Relaxed structures from a DFT study of Al(dmap) adsorbed on Al-terminated θ-CuAl2(001) precovered with 2.7 dmap per nm²

They can include metastable forms and reference structures, such as a clean host or a free molecule. Learned potentials proposed many of the starting structures, and made any amorphous part.

A slab (Al81C30Cu30H72N6O6), relaxed in rev-vdW-DF2 with the first 60 atoms held:
225
Lattice="13.5152 0 0 0 13.5152 0 0 0 30" pbc="T T F"
Al 2.275 0.068 6
Al 5.474 0.428 6
Al 13.447 2.275 6
Al 3.131 2.635 6
Al 7.681 2.771 6
Al 10.88 3.131 6
Al 5.338 4.978 6
Al 8.537 5.338 6
Al 13.087 5.474 6
Al 2.771 5.834 6
Al 10.744 7.681 6
Al 0.428 8.041 6
Al 4.978 8.177 6
Al 8.177 8.537 6
Al 2.635 10.384 6
Al 5.834 10.744 6
Al 10.384 10.88 6
Al 0.068 11.24 6
Al 8.041 13.087 6
Al 11.24 13.447 6
Cu 0 0 7.218
Cu 9.461 1.352 7.218
Cu 5.406 2.703 7.218
Cu 1.352 4.055 7.218
Cu 10.812 5.406 7.218
Cu 6.758 6.758 7.218
Cu 2.703 8.109 7.218
Cu 12.164 9.461 7.218
Cu 8.109 10.812 7.218
Cu 4.055 12.164 7.218
Al 3.987 0.924 8.435
Al 7.186 1.284 8.435
Al 11.736 1.419 8.435
Al 1.419 1.779 8.435
Al 9.393 3.627 8.435
Al 12.591 3.987 8.435
Al 3.627 4.122 8.435
Al 6.826 4.482 8.435
Al 1.284 6.33 8.435
Al 4.482 6.69 8.435
Al 9.033 6.826 8.435
Al 12.232 7.186 8.435
Al 6.69 9.033 8.435
Al 9.889 9.393 8.435
Al 0.924 9.529 8.435
Al 4.122 9.889 8.435
Al 12.096 11.736 8.435
Al 1.779 12.096 8.435
Al 6.33 12.232 8.435
Al 9.529 12.591 8.435
Cu 0 0 9.653
Cu 9.461 1.352 9.653
Cu 5.406 2.703 9.653
Cu 1.352 4.055 9.653
Cu 10.812 5.406 9.653
Cu 6.758 6.758 9.653
Cu 2.703 8.109 9.653
Cu 12.164 9.461 9.653
Cu 8.109 10.812 9.653
Cu 4.055 12.164 9.653
Al 3.085 2.579 10.744
Al 8.516 5.251 10.716
Al 2.565 10.43 10.715
Al 5.803 10.695 10.727
Al 10.431 10.977 10.684
Al 5.51 0.43 10.793
Al 13.458 2.252 10.791
Al 7.678 2.69 10.841
Al 10.932 3.089 10.758
Al 5.303 4.982 10.768
Al 13.119 5.466 10.798
Al 2.733 5.839 10.813
Al 10.702 7.721 10.789
Al 0.452 8.018 10.78
Al 4.962 8.181 10.783
Al 8.203 8.558 10.83
Al 8.063 13.102 10.836
Al 2.216 0.032 10.857
Al 0.018 11.278 10.872
Al 11.277 13.512 10.883
Cu 1.348 4.096 12.143
Cu 10.874 5.427 12.115
Cu 6.81 6.815 12.112
Cu 2.682 8.039 12.144
Cu 12.245 9.452 12.138
Cu 8.121 10.816 12.116
Cu 4.026 12.227 12.142
Cu 9.461 1.314 12.19
Cu 5.481 2.654 12.155
Cu 13.45 13.46 12.268
Al 12.455 7.133 12.838
Al 3.77 1.059 12.94
Al 12.527 3.707 12.95
Al 1.099 9.764 12.927
Al 6.36 12.345 12.852
Al 9.424 3.673 12.978
Al 3.681 4.096 12.961
Al 6.919 4.534 12.99
Al 4.554 6.606 13.007
Al 9.083 6.834 12.971
Al 6.5 9.135 12.978
Al 10.013 9.557 13.028
Al 4.047 9.927 12.998
Al 9.842 12.432 12.978
Al 1.237 1.838 13.193
Al 1.875 12.272 13.44
Al 11.591 1.248 13.543
Al 7.374 1.738 13.529
Al 1.812 6.139 13.528
Al 12.34 11.539 13.586
O 6.811 0.014 14.219
O 0.09 6.67 14.224
O 9.516 8.179 14.278
H 7.892 9.107 15.177
O 11.15 1.213 15.277
O 12.604 11.365 15.339
H 7.76 6.604 15.43
H 4.165 11.478 15.417
H 11.21 7.006 15.496
C 8.782 8.518 15.487
H 6.563 11.123 15.517
H 3.739 0.289 15.621
H 11.731 5.309 15.632
C 13.346 6.755 15.638
H 0.745 10.153 15.586
C 6.774 13.283 15.638
H 5.283 2.043 15.695
N 7.415 2.14 15.685
H 5.974 3.674 15.737
N 2.198 6.117 15.726
H 3.666 7.631 15.651
H 2.002 8.229 15.731
H 2.875 10.288 15.701
H 8.247 11.7 15.662
N 2.25 12.314 15.735
H 9.442 2.684 15.825
H 8.291 4.063 15.755
H 4.134 5.288 15.803
H 2.809 4.1 15.898
H 13.492 7.808 15.944
H 10.106 10.215 15.854
H 8.739 0.555 16.022
H 2.111 0.897 15.964
H 12.492 3.281 15.977
C 11.931 6.333 15.981
C 3.261 11.27 16.007
C 7.212 11.877 15.994
H 5.735 13.435 15.987
H 13.02 0.941 16.112
C 6.094 2.65 16.121
H 0.605 4.808 16.09
C 2.684 7.459 16.113
C 0.131 10.9 16.148
C 2.817 0.087 16.184
C 8.466 3.06 16.166
C 3.139 5.097 16.227
C 8.326 7.225 16.168
C 7.69 0.8 16.264
C 0.859 5.859 16.299
C 11.996 1.264 16.403
H 6.155 8.757 16.391
C 9.666 9.357 16.39
H 9.223 6.655 16.46
H 5.641 7.052 16.486
C 1.049 12.054 16.581
H 0.438 12.964 16.577
H 10.489 8.745 16.786
C 12.105 2.737 16.862
H 1.189 2.665 16.994
C 6.168 7.865 17.034
H 11.307 12.839 17.01
H 11.091 3.122 17.054
H 11.782 6.377 17.073
H 12.406 9.4 17.1
H 3.515 11.254 17.086
H 7.148 11.747 17.087
H 6.028 2.647 17.225
H 2.762 7.54 17.215
H 9.082 9.73 17.242
H 3.041 0.052 17.269
H 8.446 3.1 17.274
H 3.184 5.129 17.333
H 7.55 0.817 17.36
H 0.865 6.001 17.398
N 7.532 7.478 17.373
C 13.083 10.21 17.394
C 11.46 0.312 17.47
H 1.415 11.896 17.617
H 7.021 5.432 17.781
H 10.496 0.683 17.856
C 0.757 2.543 17.999
N 12.929 3.084 18.018
H 5.601 8.09 17.952
H 0.379 9.789 18.012
H 12.512 10.926 18.008
C 7.517 6.314 18.247
H 12.154 0.206 18.32
H 0.812 1.462 18.261
H 8.546 6.029 18.513
H 1.391 3.088 18.719
H 8.063 10.735 18.866
H 8.767 12.81 19.071
H 6.971 6.553 19.174
C 12.303 2.979 19.321
H 11.295 3.421 19.284
H 8.784 1.731 19.495
H 7.065 9.415 19.516
O 6.831 13.392 19.506
H 12.206 1.938 19.703
C 7.812 10.177 19.777
Al 5.534 12.222 19.808
C 8.173 13.216 19.918
H 12.898 3.543 20.058
H 8.725 9.67 20.139
C 8.796 1.026 20.338
H 9.843 0.895 20.655
N 7.268 11.092 20.794
C 8.194 12.208 21.076
H 8.221 1.468 21.166
H 9.218 11.833 21.274
H 6.179 9.573 21.759
C 6.913 10.351 22.009
H 7.829 12.715 21.985
H 7.8 9.872 22.465
H 6.46 11.035 22.741

A slab (Al81C30Cu30H72N6O6), relaxed in rev-vdW-DF2 with the first 60 atoms held:
225
Lattice="13.5152 0 0 0 13.5152 0 0 0 30" pbc="T T F"
Al 2.275 0.068 6
Al 5.474 0.428 6
Al 13.447 2.275 6
Al 3.131 2.635 6
Al 7.681 2.771 6
Al 10.88 3.131 6
Al 5.338 4.978 6
Al 8.537 5.338 6
Al 13.087 5.474 6
Al 2.771 5.834 6
Al 10.744 7.681 6
Al 0.428 8.041 6
Al 4.978 8.177 6
Al 8.177 8.537 6
Al 2.635 10.384 6
Al 5.834 10.744 6
Al 10.384 10.88 6
Al 0.068 11.24 6
Al 8.041 13.087 6
Al 11.24 13.447 6
Cu 0 0 7.218
Cu 9.461 1.352 7.218
Cu 5.406 2.703 7.218
Cu 1.352 4.055 7.218
Cu 10.812 5.406 7.218
Cu 6.758 6.758 7.218
Cu 2.703 8.109 7.218
Cu 12.164 9.461 7.218
Cu 8.109 10.812 7.218
Cu 4.055 12.164 7.218
Al 3.987 0.924 8.435
Al 7.186 1.284 8.435
Al 11.736 1.419 8.435
Al 1.419 1.779 8.435
Al 9.393 3.627 8.435
Al 12.591 3.987 8.435
Al 3.627 4.122 8.435
Al 6.826 4.482 8.435
Al 1.284 6.33 8.435
Al 4.482 6.69 8.435
Al 9.033 6.826 8.435
Al 12.232 7.186 8.435
Al 6.69 9.033 8.435
Al 9.889 9.393 8.435
Al 0.924 9.529 8.435
Al 4.122 9.889 8.435
Al 12.096 11.736 8.435
Al 1.779 12.096 8.435
Al 6.33 12.232 8.435
Al 9.529 12.591 8.435
Cu 0 0 9.653
Cu 9.461 1.352 9.653
Cu 5.406 2.703 9.653
Cu 1.352 4.055 9.653
Cu 10.812 5.406 9.653
Cu 6.758 6.758 9.653
Cu 2.703 8.109 9.653
Cu 12.164 9.461 9.653
Cu 8.109 10.812 9.653
Cu 4.055 12.164 9.653
Al 3.085 2.581 10.745
Al 8.515 5.249 10.713
Al 2.564 10.43 10.715
Al 5.802 10.694 10.727
Al 10.432 10.976 10.684
Al 5.51 0.43 10.793
Al 13.458 2.251 10.791
Al 7.677 2.688 10.842
Al 10.932 3.089 10.757
Al 5.302 4.982 10.769
Al 13.119 5.465 10.798
Al 2.732 5.84 10.814
Al 10.7 7.719 10.789
Al 0.451 8.018 10.781
Al 4.961 8.18 10.783
Al 8.201 8.556 10.831
Al 8.063 13.101 10.835
Al 2.216 0.033 10.857
Al 0.017 11.278 10.873
Al 11.276 13.512 10.883
Cu 1.347 4.096 12.144
Cu 10.875 5.425 12.113
Cu 6.806 6.813 12.109
Cu 2.68 8.04 12.144
Cu 12.243 9.452 12.139
Cu 8.12 10.813 12.117
Cu 4.026 12.227 12.142
Cu 9.46 1.313 12.19
Cu 5.479 2.655 12.155
Cu 13.45 13.461 12.268
Al 12.453 7.133 12.838
Al 3.77 1.059 12.942
Al 12.527 3.706 12.949
Al 1.096 9.764 12.928
Al 6.361 12.347 12.85
Al 9.425 3.672 12.978
Al 3.681 4.098 12.963
Al 6.92 4.534 12.989
Al 4.553 6.609 13.01
Al 9.077 6.818 12.972
Al 6.497 9.132 12.978
Al 10.007 9.54 13.02
Al 4.045 9.927 12.999
Al 9.842 12.428 12.977
Al 1.237 1.839 13.194
Al 1.874 12.272 13.44
Al 11.59 1.247 13.543
Al 7.372 1.74 13.528
Al 1.81 6.14 13.53
Al 12.339 11.542 13.586
O 6.811 0.016 14.216
O 0.087 6.67 14.226
O 9.509 8.162 14.274
H 7.897 9.116 15.16
O 11.146 1.211 15.276
O 12.604 11.376 15.339
H 7.681 6.642 15.436
H 4.163 11.475 15.42
H 11.202 6.986 15.498
C 8.775 8.514 15.479
H 6.591 11.121 15.489
H 3.738 0.286 15.629
H 11.73 5.291 15.619
C 13.338 6.745 15.64
H 0.736 10.152 15.587
C 6.781 13.279 15.635
H 5.279 2.032 15.694
N 7.41 2.14 15.685
H 5.961 3.666 15.736
N 2.195 6.12 15.729
H 3.652 7.645 15.66
H 1.982 8.231 15.73
H 2.874 10.285 15.706
H 8.27 11.709 15.653
N 2.25 12.311 15.743
H 9.434 2.694 15.824
H 8.277 4.067 15.759
H 4.14 5.313 15.817
H 10.135 10.182 15.839
H 2.827 4.11 15.902
H 8.742 0.561 16.021
H 2.11 0.893 15.974
H 12.512 3.27 15.977
C 11.925 6.313 15.977
H 13.478 7.796 15.953
C 3.261 11.266 16.012
C 7.231 11.874 15.98
H 5.742 13.421 15.988
H 13.011 0.926 16.12
C 6.086 2.643 16.121
H 0.611 4.799 16.083
C 2.669 7.466 16.116
C 0.126 10.901 16.15
C 2.816 0.083 16.192
C 8.457 3.063 16.168
C 3.144 5.11 16.234
C 8.295 7.231 16.161
C 7.691 0.8 16.262
C 0.857 5.851 16.298
C 11.989 1.26 16.405
H 9.181 6.626 16.415
C 9.667 9.344 16.382
H 5.619 7.287 16.527
H 6.271 8.947 16.54
C 1.05 12.048 16.59
H 0.441 12.961 16.596
H 10.466 8.717 16.803
C 12.107 2.734 16.857
H 1.19 2.66 17.026
H 11.094 3.13 17.032
H 11.273 12.847 17.02
H 11.774 6.345 17.07
C 6.22 8.013 17.118
H 12.386 9.408 17.091
H 3.518 11.248 17.09
H 7.157 11.725 17.07
H 6.019 2.639 17.225
H 2.742 7.55 17.218
H 9.077 9.743 17.215
H 3.042 0.048 17.277
H 8.439 3.1 17.275
H 3.182 5.142 17.34
H 7.549 0.816 17.358
H 0.86 5.988 17.397
N 7.554 7.493 17.398
C 13.069 10.211 17.391
C 11.441 0.319 17.476
H 1.418 11.879 17.623
H 6.881 5.475 17.695
H 10.484 0.707 17.862
C 0.742 2.535 18.024
N 12.916 3.08 18.025
H 0.359 9.781 18.01
H 12.501 10.929 18.005
H 5.694 8.222 18.063
C 7.455 6.284 18.205
H 12.135 0.205 18.325
H 0.791 1.453 18.283
H 8.461 5.899 18.432
H 1.367 3.076 18.756
H 8.643 11.208 18.84
H 8.832 13.324 19.147
H 6.945 6.512 19.153
C 12.27 2.983 19.318
H 11.267 3.434 19.266
H 7.931 9.66 19.367
O 6.81 13.481 19.545
H 8.336 2.177 19.642
H 12.157 1.943 19.702
C 8.481 10.55 19.704
Al 5.788 12.045 19.758
C 8.15 0.053 19.989
H 12.859 3.543 20.064
H 9.47 10.233 20.089
C 8.482 1.461 20.464
N 7.713 11.263 20.739
H 9.528 1.534 20.799
C 8.357 12.539 21.109
H 7.817 1.75 21.292
H 9.431 12.391 21.336
H 6.97 9.486 21.584
C 7.498 10.395 21.902
H 7.857 12.91 22.02
H 8.456 10.104 22.372
H 6.88 10.917 22.645

A slab (Al81C30Cu30H72N6O6), relaxed in rev-vdW-DF2 with the first 60 atoms held:
225
Lattice="13.5152 0 0 0 13.5152 0 0 0 30" pbc="T T F"
Al 2.275 0.068 6
Al 5.474 0.428 6
Al 13.447 2.275 6
Al 3.131 2.635 6
Al 7.681 2.771 6
Al 10.88 3.131 6
Al 5.338 4.978 6
Al 8.537 5.338 6
Al 13.087 5.474 6
Al 2.771 5.834 6
Al 10.744 7.681 6
Al 0.428 8.041 6
Al 4.978 8.177 6
Al 8.177 8.537 6
Al 2.635 10.384 6
Al 5.834 10.744 6
Al 10.384 10.88 6
Al 0.068 11.24 6
Al 8.041 13.087 6
Al 11.24 13.447 6
Cu 0 0 7.218
Cu 9.461 1.352 7.218
Cu 5.406 2.703 7.218
Cu 1.352 4.055 7.218
Cu 10.812 5.406 7.218
Cu 6.758 6.758 7.218
Cu 2.703 8.109 7.218
Cu 12.164 9.461 7.218
Cu 8.109 10.812 7.218
Cu 4.055 12.164 7.218
Al 3.987 0.924 8.435
Al 7.186 1.284 8.435
Al 11.736 1.419 8.435
Al 1.419 1.779 8.435
Al 9.393 3.627 8.435
Al 12.591 3.987 8.435
Al 3.627 4.122 8.435
Al 6.826 4.482 8.435
Al 1.284 6.33 8.435
Al 4.482 6.69 8.435
Al 9.033 6.826 8.435
Al 12.232 7.186 8.435
Al 6.69 9.033 8.435
Al 9.889 9.393 8.435
Al 0.924 9.529 8.435
Al 4.122 9.889 8.435
Al 12.096 11.736 8.435
Al 1.779 12.096 8.435
Al 6.33 12.232 8.435
Al 9.529 12.591 8.435
Cu 0 0 9.653
Cu 9.461 1.352 9.653
Cu 5.406 2.703 9.653
Cu 1.352 4.055 9.653
Cu 10.812 5.406 9.653
Cu 6.758 6.758 9.653
Cu 2.703 8.109 9.653
Cu 12.164 9.461 9.653
Cu 8.109 10.812 9.653
Cu 4.055 12.164 9.653
Al 2.301 0.168 10.732
Al 8.509 5.249 10.706
Al 2.825 5.81 10.726
Al 2.57 10.432 10.691
Al 8.008 13.103 10.749
Al 5.501 0.462 10.81
Al 13.397 2.29 10.772
Al 10.874 3.135 10.797
Al 10.707 7.662 10.772
Al 0.44 8 10.798
Al 4.96 8.223 10.823
Al 8.214 8.512 10.769
Al 5.829 10.771 10.821
Al 10.423 10.94 10.769
Al 0.003 11.278 10.813
Al 11.243 13.456 10.812
Al 3.167 2.707 10.88
Al 7.665 2.744 10.901
Al 5.375 4.958 10.886
Al 13.099 5.447 10.863
Cu 1.266 4.074 12.105
Cu 6.735 6.837 12.123
Cu 2.721 8.123 12.1
Cu 4.134 12.234 12.094
Cu 13.486 13.504 12.124
Cu 9.42 1.336 12.175
Cu 5.461 2.734 12.158
Cu 10.944 5.364 12.171
Cu 12.169 9.536 12.192
Cu 8.141 10.789 12.157
Al 12.408 7.187 12.872
Al 6.532 9.124 12.909
Al 9.864 9.226 12.906
Al 1.019 9.688 12.938
Al 9.685 12.53 12.913
Al 11.748 1.585 12.956
Al 1.433 1.78 12.995
Al 9.322 3.688 13.028
Al 4.401 6.491 13.001
Al 1.888 12.187 12.983
Al 6.469 12.431 13.009
Al 3.927 0.986 13.092
Al 8.998 6.499 13.05
Al 3.873 10.04 13.093
Al 1.594 6.245 13.187
Al 7.236 1.359 13.382
Al 3.33 4.01 13.383
Al 6.824 4.739 13.36
Al 12.7 3.925 13.497
Al 12.616 11.674 13.552
O 9.481 7.879 14.241
O 0.179 6.934 14.252
O 5.258 9.551 14.281
O 10.875 12.104 14.341
Al 5.319 3.175 14.716
O 6.706 1.962 15.124
O 13.095 3.982 15.244
H 7.681 8.074 15.23
H 13.204 0.705 15.31
H 11.488 8.146 15.329
H 1.657 8.675 15.342
H 8.869 10.227 15.337
H 1.291 13.464 15.348
H 11.127 0.345 15.418
C 8.756 8.09 15.479
H 12.497 5.997 15.62
C 13.179 6.854 15.621
H 12.996 9.003 15.63
H 6.714 10.182 15.572
C 10.862 12.798 15.611
H 8.701 13.042 15.608
C 5.675 9.818 15.652
H 5.056 11.904 15.737
H 3.01 7.597 15.755
H 5.752 7.658 15.835
N 13.223 12.134 15.784
C 0.305 13.482 15.839
H 9.279 1.896 15.926
C 12.411 8.123 15.919
H 1.572 11.178 15.897
H 8.621 6 15.976
H 3.763 10.728 16.033
H 12.056 2.396 16.065
C 9.123 9.436 16.059
H 10.671 4.481 16.155
H 1.446 5.797 16.219
C 2.266 8.308 16.181
H 8.582 3.477 16.319
H 10.198 9.498 16.273
C 4.82 10.944 16.254
C 9.509 12.75 16.299
H 4.705 0.7 16.43
H 3.172 1.604 16.357
C 12.505 3.373 16.367
C 9.054 6.915 16.422
C 7.172 1.865 16.469
H 10.145 6.761 16.459
C 5.633 8.538 16.489
C 0.651 11.251 16.493
C 11.92 12.132 16.47
C 8.581 2.414 16.599
H 2.8 9.16 16.615
H 0.236 10.25 16.64
H 11.626 11.083 16.635
C 0.738 6.543 16.655
H 9.292 11.748 16.683
H 7.139 0.799 16.762
N 4.871 2.784 16.762
H 3.127 3.953 16.826
H 0.435 0.264 16.894
C 4.13 1.516 16.891
H 0.792 2.334 17.023
C 11.379 4.223 16.957
H 12.17 8.182 16.992
H 4.689 8.439 17.031
H 8.567 9.6 16.994
H 9.508 13.448 17.149
H 4.628 4.835 17.201
N 1.432 7.699 17.198
H 6.443 8.528 17.231
C 6.218 2.691 17.36
C 0.118 3.139 17.394
H 6.601 3.718 17.426
C 4.09 3.888 17.352
H 0.722 4.055 17.403
H 11.767 5.149 17.405
H 6.836 5.926 17.432
H 0.223 6.05 17.497
H 0.886 11.68 17.486
H 11.992 12.63 17.457
H 8.944 2.317 17.636
H 7.071 11.252 17.582
N 4.986 11.019 17.703
H 10.839 3.688 17.751
N 8.508 7.137 17.767
H 6.199 12.783 17.865
H 3.949 1.288 17.958
H 3.011 6.585 18.136
C 6.208 11.694 18.1
H 3.526 12.557 18.099
H 11.679 1.554 18.22
C 7.602 6.094 18.205
H 2.959 10.866 18.219
H 6.169 2.272 18.384
H 3.919 3.716 18.43
H 8.12 5.127 18.407
C 2.216 7.333 18.367
H 10.156 8.259 18.445
C 3.82 11.526 18.4
N 13.193 2.908 18.77
C 9.528 7.415 18.765
H 2.709 8.227 18.781
H 13.15 0.766 18.876
C 12.484 1.657 18.962
H 10.194 6.543 18.956
H 7.093 6.405 19.132
H 1.558 6.908 19.141
H 6.364 11.579 19.183
H 1.564 2.229 19.538
H 4.018 11.535 19.483
H 1.27 3.998 19.597
C 0.786 3.016 19.701
H 9.047 7.692 19.716
H 12.032 1.635 19.967
H 0.419 2.915 20.734

A slab (Al81C30Cu30H72N6O6), relaxed in rev-vdW-DF2 with the first 60 atoms held:
225
Lattice="13.5152 0 0 0 13.5152 0 0 0 30" pbc="T T F"
Al 2.275 0.068 6
Al 5.474 0.428 6
Al 13.447 2.275 6
Al 3.131 2.635 6
Al 7.681 2.771 6
Al 10.88 3.131 6
Al 5.338 4.978 6
Al 8.537 5.338 6
Al 13.087 5.474 6
Al 2.771 5.834 6
Al 10.744 7.681 6
Al 0.428 8.041 6
Al 4.978 8.177 6
Al 8.177 8.537 6
Al 2.635 10.384 6
Al 5.834 10.744 6
Al 10.384 10.88 6
Al 0.068 11.24 6
Al 8.041 13.087 6
Al 11.24 13.447 6
Cu 0 0 7.218
Cu 9.461 1.352 7.218
Cu 5.406 2.703 7.218
Cu 1.352 4.055 7.218
Cu 10.812 5.406 7.218
Cu 6.758 6.758 7.218
Cu 2.703 8.109 7.218
Cu 12.164 9.461 7.218
Cu 8.109 10.812 7.218
Cu 4.055 12.164 7.218
Al 3.987 0.924 8.435
Al 7.186 1.284 8.435
Al 11.736 1.419 8.435
Al 1.419 1.779 8.435
Al 9.393 3.627 8.435
Al 12.591 3.987 8.435
Al 3.627 4.122 8.435
Al 6.826 4.482 8.435
Al 1.284 6.33 8.435
Al 4.482 6.69 8.435
Al 9.033 6.826 8.435
Al 12.232 7.186 8.435
Al 6.69 9.033 8.435
Al 9.889 9.393 8.435
Al 0.924 9.529 8.435
Al 4.122 9.889 8.435
Al 12.096 11.736 8.435
Al 1.779 12.096 8.435
Al 6.33 12.232 8.435
Al 9.529 12.591 8.435
Cu 0 0 9.653
Cu 9.461 1.352 9.653
Cu 5.406 2.703 9.653
Cu 1.352 4.055 9.653
Cu 10.812 5.406 9.653
Cu 6.758 6.758 9.653
Cu 2.703 8.109 9.653
Cu 12.164 9.461 9.653
Cu 8.109 10.812 9.653
Cu 4.055 12.164 9.653
Al 3.083 2.577 10.741
Al 8.517 5.257 10.719
Al 2.563 10.43 10.713
Al 5.803 10.694 10.725
Al 10.431 10.972 10.686
Al 5.51 0.428 10.795
Al 13.459 2.25 10.793
Al 7.68 2.696 10.833
Al 10.934 3.089 10.756
Al 5.303 4.981 10.766
Al 13.119 5.465 10.798
Al 2.731 5.837 10.814
Al 10.702 7.723 10.79
Al 0.451 8.016 10.78
Al 4.964 8.179 10.784
Al 8.204 8.559 10.831
Al 8.061 13.102 10.839
Al 2.215 0.029 10.858
Al 0.016 11.276 10.872
Al 11.278 13.511 10.879
Cu 1.347 4.091 12.143
Cu 10.873 5.427 12.114
Cu 6.811 6.817 12.115
Cu 2.68 8.032 12.146
Cu 12.241 9.451 12.138
Cu 8.124 10.819 12.118
Cu 4.024 12.224 12.141
Cu 9.465 1.314 12.188
Cu 5.482 2.651 12.152
Cu 13.451 13.456 12.269
Al 12.452 7.133 12.838
Al 3.768 1.059 12.937
Al 1.096 9.758 12.924
Al 6.355 12.34 12.859
Al 9.421 3.675 12.971
Al 12.526 3.708 12.95
Al 3.681 4.089 12.96
Al 6.915 4.532 12.991
Al 4.55 6.595 12.998
Al 9.091 6.848 12.969
Al 6.507 9.139 12.98
Al 10.016 9.571 13.049
Al 4.052 9.92 12.987
Al 9.853 12.435 12.97
Al 1.235 1.835 13.197
Al 1.878 12.261 13.44
Al 11.595 1.248 13.545
Al 7.374 1.73 13.51
Al 1.805 6.128 13.534
Al 12.347 11.535 13.59
O 6.794 0.015 14.232
O 0.084 6.666 14.223
O 9.524 8.183 14.293
H 7.865 9.037 15.204
O 11.151 1.203 15.278
O 12.617 11.368 15.34
H 7.92 6.487 15.397
H 4.189 11.44 15.407
H 11.207 7.012 15.497
C 8.776 8.478 15.506
H 8.312 11.702 15.472
H 3.786 0.233 15.59
H 11.719 5.312 15.637
C 13.34 6.752 15.639
H 3.664 7.59 15.631
H 0.746 10.138 15.582
H 2.884 10.254 15.631
H 6.639 11.098 15.613
C 6.84 13.267 15.646
H 5.325 1.993 15.716
N 7.452 2.134 15.684
H 5.983 3.637 15.748
H 8.299 4.069 15.746
N 2.186 6.087 15.713
H 2.006 8.201 15.737
N 2.274 12.284 15.713
H 9.472 2.709 15.795
H 4.107 5.224 15.781
H 2.762 4.061 15.891
H 13.494 7.803 15.946
H 10.023 10.224 15.917
H 8.81 0.569 15.961
H 2.171 0.868 15.95
H 12.521 3.256 15.968
C 11.924 6.337 15.982
C 3.272 11.222 15.974
C 7.341 11.872 15.962
H 13.019 0.906 16.109
C 6.128 2.616 16.131
H 0.58 4.798 16.096
C 2.688 7.423 16.105
H 6.026 8.468 16.14
C 0.143 10.892 16.146
H 5.816 13.389 16.051
C 2.865 0.045 16.16
C 7.764 0.797 16.237
C 8.496 3.068 16.151
C 3.113 5.053 16.213
H 5.717 6.715 16.201
C 8.364 7.161 16.17
C 0.847 5.847 16.298
C 12.002 1.246 16.404
C 9.624 9.334 16.43
H 9.269 6.667 16.558
C 1.078 12.034 16.576
H 0.477 12.952 16.58
C 6.079 7.584 16.796
H 10.476 8.752 16.808
C 12.133 2.719 16.856
H 1.216 2.606 16.972
H 7.475 11.767 17.05
H 11.29 12.833 17.023
H 11.126 3.118 17.055
H 11.778 6.384 17.075
H 12.407 9.407 17.104
H 3.489 11.164 17.058
H 3.095 0.004 17.243
H 6.072 2.62 17.238
H 2.78 7.498 17.206
H 7.683 0.81 17.343
H 8.495 3.104 17.259
H 3.166 5.092 17.318
N 7.435 7.367 17.283
H 9.024 9.658 17.293
H 0.864 5.995 17.395
C 13.096 10.209 17.395
C 11.462 0.305 17.478
H 5.392 7.736 17.645
H 1.456 11.862 17.603
H 7.099 5.296 17.746
H 10.509 0.689 17.88
C 0.787 2.493 17.98
N 12.97 3.056 18.006
H 0.391 9.779 18.008
H 12.538 10.931 18.013
H 0.826 1.411 18.245
C 7.453 6.244 18.211
H 12.166 0.189 18.317
H 5.978 10.587 18.355
H 8.474 6.083 18.588
H 1.435 3.03 18.696
H 4.749 12.36 18.862
H 6.913 9.195 18.951
H 6.792 6.46 19.065
C 6.575 10.211 19.198
C 12.35 2.971 19.314
H 11.354 3.436 19.281
H 7.464 10.859 19.321
O 3.363 11.001 19.572
H 2.761 0.098 19.656
H 12.233 1.934 19.701
C 4.259 12.063 19.818
Al 3.738 9.292 19.866
H 12.963 3.526 20.043
N 5.761 10.205 20.426
C 3.53 13.282 20.369
H 4.224 0.604 20.545
C 5.335 11.57 20.795
H 6.204 12.257 20.833
H 6.729 8.515 21.222
H 3.029 13.028 21.315
C 6.486 9.544 21.518
H 7.426 10.075 21.76
H 4.892 11.516 21.803
H 5.853 9.512 22.415
